Relaxed surfaces of PbTeSe2Sr2 (I4/mmm)

Miller indices refer to the conventional cell with roughly a = 4.5 Å, c = 19.0 Å. A slab's termination, or an adsorbate's site, needn't be the most stable one. Unless it was free, the lattice is the bulk crystal's, which may come from another functional.

A (001) slab (2 Pb, 4 Se, 4 Sr and 2 Te atoms), relaxed in r2SCAN+rVV10 with the first 4 atoms held:
12
Lattice="4.4812 0 0 0 4.4812 0 0 0 31.3257" pbc="T T F"
Sr 0 0 13.991
Se 2.241 2.241 14.072
Te 0 0 17.253
Pb 2.241 2.241 17.253
Te 2.241 2.241 7.614
Pb 0 0 7.958
Se 0 0 10.91
Sr 2.241 2.241 10.892
Se 2.241 2.241 20.44
Sr 0 0 20.527
Sr 2.241 2.241 23.508
Se 0 0 23.626

A (110) slab (5 Pb, 10 Se, 10 Sr and 5 Te atoms), relaxed in r2SCAN+rVV10:
30
Lattice="6.3374 0 0 -3.1687 9.5534 0 0 0 28.0749" pbc="T T F"
Te 3.169 0 7.508
Pb 0 0 7.721
Se 0 3.193 7.804
Se 3.169 6.36 7.804
Sr 3.169 3.279 7.858
Sr 0 6.274 7.858
Pb 3.169 0 10.741
Te 0 0 10.797
Se 3.169 3.166 10.916
Sr 0 3.264 10.894
Sr 3.169 6.289 10.894
Se 0 6.387 10.916
Pb 0 0 14.037
Te 3.169 0 14.037
Se 0 3.178 14.037
Sr 3.169 3.251 14.037
Sr 0 6.303 14.037
Se 3.169 6.375 14.037
Se 3.169 3.166 17.159
Sr 0 3.264 17.181
Sr 3.169 6.289 17.181
Se 0 6.387 17.159
Te 0 0 17.278
Pb 3.169 0 17.333
Sr 3.169 3.279 20.217
Sr 0 6.274 20.217
Se 0 3.193 20.27
Se 3.169 6.36 20.27
Pb 0 0 20.353
Te 3.169 0 20.567

A (112) slab (10 Pb, 20 Se, 20 Sr and 10 Te atoms), relaxed in r2SCAN+rVV10:
60
Lattice="6.3374 0 0 0 20.1303 0 0 0 30.4379" pbc="T T F"
Te 3.169 0.106 7.519
Pb 0 0.403 7.78
Se 0 3.041 8.819
Se 0 13.171 8.796
Sr 3.169 3.02 8.916
Sr 3.169 13.225 8.94
Se 3.169 5.972 9.796
Se 3.169 16.083 9.826
Sr 0 5.906 9.875
Sr 0 15.941 9.851
Pb 3.169 19.049 10.427
Te 0 9.039 10.525
Te 0 19.144 10.551
Pb 3.169 8.83 10.674
Sr 0 12.116 11.674
Se 3.169 12.085 11.732
Sr 0 2.047 11.804
Se 3.169 2.007 11.756
Sr 3.169 4.943 12.745
Se 0 5.02 12.765
Sr 3.169 15.038 12.768
Se 0 15.115 12.807
Pb 0 8.121 13.632
Te 3.169 8.091 13.645
Pb 0 18.119 13.682
Te 3.169 18.139 13.709
Se 0 1.025 14.716
Sr 3.169 1.086 14.726
Se 0 11.093 14.667
Sr 3.169 11.191 14.708
Sr 0 3.992 15.712
Se 3.169 4.052 15.722
Sr 0 14.017 15.729
Se 3.169 14.115 15.771
Te 0 7.068 16.729
Pb 3.169 7.089 16.756
Te 0 17.116 16.793
Pb 3.169 17.087 16.806
Se 3.169 10.092 17.631
Sr 0 0.135 17.693
Se 3.169 0.057 17.672
Sr 0 10.169 17.67
Sr 3.169 3.031 18.634
Se 0 3.071 18.682
Se 0 13.122 18.706
Sr 3.169 13.091 18.764
Pb 0 16.378 19.764
Te 3.169 6.064 19.887
Te 3.169 16.168 19.913
Pb 0 6.159 20.011
Se 0 9.124 20.612
Sr 3.169 9.267 20.587
Se 0 19.236 20.642
Sr 3.169 19.302 20.563
Sr 0 2.058 21.522
Sr 0 11.982 21.498
Se 3.169 2.037 21.619
Se 3.169 12.037 21.642
Pb 3.169 4.675 22.658
Te 0 4.971 22.919

A (114) slab (5 Pb, 10 Se, 10 Sr and 5 Te atoms), relaxed in r2SCAN+rVV10 with the first 14 atoms held:
30
Lattice="6.3374 0 0 3.1687 11.4643 0 0 0 29.4848" pbc="T T F"
Se 3.169 0.899 12.099
Sr 6.337 0.967 12.144
Pb 3.169 7.961 12.981
Te 6.337 7.961 12.981
Sr 3.169 3.491 13.818
Se 6.337 3.558 13.863
Se 3.169 10.612 14.74
Sr 6.337 10.68 14.785
Te 3.169 6.209 15.622
Pb 6.337 6.209 15.622
Sr 6.337 1.739 16.459
Se 3.169 1.807 16.504
Sr 3.169 8.928 17.425
Se 6.337 8.86 17.38
Te 3.169 0.25 7.619
Pb 6.337 0.355 7.955
Se 6.337 2.716 9.578
Sr 3.169 2.766 9.623
Te 3.169 9.748 10.203
Pb 6.337 10.107 10.235
Sr 6.337 5.21 11.323
Se 3.169 5.292 11.315
Pb 3.169 4.649 18.284
Te 6.337 4.432 18.383
Sr 3.169 0 19.056
Se 6.337 0.045 19.06
Se 3.169 7.15 19.976
Sr 6.337 7.276 19.97
Sr 3.169 9.771 21.463
Se 6.337 9.819 21.627
